Relaxed surfaces of MgSiAs2 (I-42d)

Miller indices refer to the conventional cell with roughly a = 5.9 Å, c = 10.5 Å. A slab's termination, or an adsorbate's site, needn't be the most stable one. Unless it was free, the lattice is the bulk crystal's, which may come from another functional.

A (110) slab (12 As, 6 Mg and 6 Si atoms), relaxed in r2SCAN+rVV10:
24
Lattice="6.7583 0 0 -1.5899 6.5686 0 0 0 25.0727" pbc="T T F"
As 2.867 5.901 6.847
As -0.008 2.349 7.328
Mg 2.416 3.447 7.653
Si 6.348 0.068 7.76
As -0.502 5.6 9.188
Mg 1.955 6.544 9.259
Si -0.713 3.243 9.384
As 3.81 2.538 9.634
As 0.422 2.545 11.344
Mg -1.481 6.523 11.479
Si 2.662 3.255 11.554
As 2.81 5.604 11.571
As 3.605 2.32 13.502
Si 1.867 6.539 13.519
Mg -0.687 3.239 13.593
As -0.373 5.829 13.729
As 3.015 5.822 15.439
Si -1.508 6.528 15.689
Mg 2.75 3.26 15.814
As 0.293 2.315 15.885
Si 5.553 3.353 17.312
Mg 3.211 0.163 17.42
As -0.803 5.633 17.744
As 3.662 2.617 18.226

A (102) slab (24 As, 12 Mg and 12 Si atoms), relaxed in r2SCAN+rVV10:
48
Lattice="5.9101 0 0 0 15.8921 0 0 0 24.4844" pbc="T T F"
As 4.423 2.197 6.864
As 4.019 13.839 6.996
As 4.72 5.905 7.063
As 4.343 9.624 7.36
Mg 5.539 15.81 7.63
Mg 5.584 11.935 7.71
Si 5.553 3.852 7.803
Si 5.643 7.819 7.97
Mg 3.087 1.771 9.122
Mg 3.061 5.698 9.134
Si 3.114 13.687 9.098
As 1.616 7.847 9.239
Si 3.003 9.78 9.299
As 1.742 11.743 9.288
As 1.598 15.515 9.349
As 1.365 3.756 9.359
As 4.507 13.642 11.038
As 4.733 1.535 11.189
Si 0.114 15.439 11.201
Si 0.088 3.52 11.328
As 4.503 5.344 11.312
As 4.286 9.536 11.27
Mg 0.108 11.518 11.327
Mg 0.042 7.52 11.365
Mg 2.997 1.356 13.119
As 1.547 3.531 13.172
Si 3.043 5.355 13.156
Mg 3.063 13.25 13.157
As 1.331 15.231 13.215
As 1.778 7.34 13.296
Si 3.069 9.329 13.283
As 1.552 11.126 13.446
As 4.32 5.119 15.125
As 4.553 9.253 15.135
As 4.571 1.029 15.245
As 4.697 13.025 15.197
Si 0.048 14.988 15.185
Mg 0.106 3.177 15.351
Mg 0.132 7.104 15.362
Si 0.159 11.08 15.386
Si 2.688 1.057 16.514
Si 2.598 5.023 16.681
Mg 2.629 12.833 16.775
Mg 2.584 8.957 16.854
As 1.388 15.144 17.124
As 1.765 2.97 17.421
As 1.064 10.929 17.489
As 1.468 6.679 17.62

A (116) slab (28 As, 14 Mg and 14 Si atoms), relaxed in r2SCAN+rVV10 with the first 24 atoms held:
56
Lattice="8.3582 0 0 0 13.616 0 0 0 24.5681" pbc="T T F"
Si 2.09 1.184 10.42
Mg 6.269 1.184 10.42
Si 0 7.992 10.42
Mg 4.179 7.992 10.42
As 6.116 3.766 10.768
As 4.332 10.574 10.768
As 2.242 3.485 10.887
As 8.206 10.293 10.887
Mg 0 4.144 12.051
Si 4.179 4.144 12.051
Mg 2.09 10.952 12.051
Si 6.269 10.952 12.051
As 0.152 6.726 12.399
As 1.937 13.534 12.399
As 4.027 6.445 12.518
As 6.421 13.253 12.518
Si 0 0.296 13.681
Mg 4.179 0.296 13.681
Si 2.09 7.104 13.681
Mg 6.269 7.104 13.681
As 4.332 2.878 14.029
As 6.116 9.686 14.029
As 8.206 2.597 14.148
As 2.242 9.405 14.148
As 4.4 4.879 7.211
As 6.048 11.687 7.211
As 8.138 4.511 7.446
As 2.309 11.319 7.446
Mg 3.627 2.479 7.616
Mg 6.821 9.287 7.616
Si 0.899 2.593 7.734
Si 1.19 9.401 7.734
Mg 2.191 5.123 8.593
Mg 8.256 11.931 8.593
Si 6.145 4.947 8.691
Si 4.303 11.755 8.691
As 0.141 0.895 9.177
As 1.948 7.703 9.177
As 4.04 0.471 9.263
As 6.408 7.279 9.263
Si 6.201 3.101 15.349
Mg 2.087 3.262 15.334
Si 4.247 9.909 15.349
Mg 0.002 10.07 15.334
As 1.742 5.896 15.745
As 0.348 12.704 15.745
As 6.181 5.422 15.835
As 4.266 12.229 15.835
Si 7.972 6.677 16.403
Si 2.476 13.485 16.403
Mg 4.058 6.704 16.624
Mg 6.39 13.512 16.624
As 3.011 1.856 17.395
As 5.494 2.142 17.441
As 7.437 8.664 17.395
As 4.953 8.95 17.441

A (103) slab (32 As, 16 Mg and 16 Si atoms), relaxed in r2SCAN+rVV10 with the first 26 atoms held:
64
Lattice="10.7487 0 0 3.2497 11.3648 0 0 0 26.4698" pbc="T T F"
As 5.727 2.973 11.068
As 7.352 8.655 11.068
Mg 7.374 0.965 11.337
Mg 8.999 6.647 11.337
As 9.714 2.057 11.716
As 11.339 7.739 11.716
Mg 1.999 5.575 12.096
Mg 3.624 11.258 12.096
As 2.833 0.727 12.365
As 4.458 6.409 12.365
Si 5.749 4.503 12.855
Si 7.374 10.186 12.855
As 7.971 5.18 13.235
As 9.595 10.863 13.235
Si 9.498 3.431 13.615
Si 11.123 9.113 13.615
As 11.601 4.366 14.105
As 13.226 10.049 14.105
Mg 2.499 2.359 14.374
Mg 4.124 8.041 14.374
As 4.839 3.451 14.754
As 6.464 9.133 14.754
Mg 6.249 1.287 15.133
Mg 7.874 6.969 15.133
As 8.707 2.12 15.402
As 10.332 7.803 15.402
As 6.117 2.002 7.504
As 10.269 1.791 7.802
As 12.157 7.301 8.037
Si 8.085 0.981 8.207
As 5.59 6.638 8.413
Si 9.914 7.044 8.539
Mg 1.448 0.109 8.556
As 4.248 0.633 8.634
Mg 3.255 5.629 8.714
Mg 6.59 4.328 8.998
Mg 8.547 9.504 8.991
As 9.184 4.972 9.217
As 10.878 10.52 9.45
Si 10.577 3.12 9.762
Si 12.395 8.78 9.826
As 2.122 3.708 10.084
As 3.852 9.519 10.168
Si 5.3 7.623 10.477
Si 3.69 1.961 10.559
Si 9.872 0.2 15.904
Si 11.58 5.821 15.996
As 1.342 0.951 16.331
As 3.092 6.578 16.323
Si 6.086 10.553 16.639
Si 4.687 4.828 16.707
As 8.278 11.279 17.011
As 6.858 5.639 17.258
Mg 9.689 9.179 17.444
Mg 8.771 3.717 17.487
Mg 3.039 8.734 17.83
As 11.89 10.746 17.789
Mg 1.734 3.089 17.854
Si 7.249 7.791 17.942
As 10.878 5.099 18.076
Si 5.648 1.705 18.243
As 5.497 9.234 18.472
As 4.23 3.519 18.653
As 7.846 1.507 18.95
